Computed properties of MgCd3Nb4Bi4 (Amm2)

This crystal was derived from MgHfBi (I4/mmm; itself a constructed crystal) by replacing 75% of the Mg by Cd in an ordered pattern, then replacing Hf by Nb.

Method
VASP relaxed the cell in r2SCAN, with PBE PAW potentials (Mg, Nb_sv, Cd, Bi_d), a 450 eV cutoff, Gaussian smearing of 0.1 eV. A copy was also relaxed with PBEsol (VASP) and the machine-learned potential PET-OMat-S.

Computing times, on virtual CPUs of a shared Intel Xeon server
Method | k-points | One run
r2SCAN (VASP) | 5×5×5 | not given
r2SCAN (GPAW) | 5×5×5 | 18 min on 8 CPUs
PBEsol (VASP) | 5×5×5 | not given
r2SCAN-L (VASP) | 5×5×5 | not given
PET-OMat-S | n/a | under 1 s on 1 CPU
One run is the wall time to compute the 12-atom cell from scratch, at fixed geometry with those k-points, plus any analysis of its bands, orbitals and charges, which differs between methods.

The density of states is a broadened average over interpolated bands, and can be 20% or more from the value at the Fermi level itself.

Properties
Property | r2SCAN | PBEsol | PET-OMat-S
Formation energy (eV/atom) | 0.027 | 0.050 | 0.095
Volume per atom (Å³) | 23.10 | 22.47 | 23.77
Bulk modulus (GPa) | n/a | n/a | 65
Density of states within 0.4 eV of E_F (states/eV per atom) | 0.47 | 0.49 | n/a

It has no band gap in r2SCAN, and the states at the Fermi level are mainly Nb d. With 7×7×7 k-points in place of 5×5×5, r2SCAN gives a density of states within 0.4 eV of E_F of 0.51 states/eV per atom.

Stability
At 0 K, PET-OMat-S finds no imaginary vibration in a supercell of 48 atoms. In r2SCAN it is unstable against its elements.

Structure
The crystal is orthorhombic (Amm2). Its primitive cell in POSCAR format:
MgCd3Nb4Bi4
1.0
-4.3534 4.3534 0
-4.3532 -4.3532 0
2.1766 2.1766 7.3148
Cd Mg Nb Bi
3 1 4 4
Direct
0 0.1359 0.2717
0.5 0.6434 0.2869
0 0.8643 0.7286
0.5 0.3522 0.7044
0.7454 0.2574 0.0004
0.2546 0.743 0.0004
0.2546 0.2574 0.0004
0.7454 0.743 0.0004
0 0.3502 0.7004
0.5 0.8526 0.7052
0.5 0.1486 0.2972
0 0.652 0.304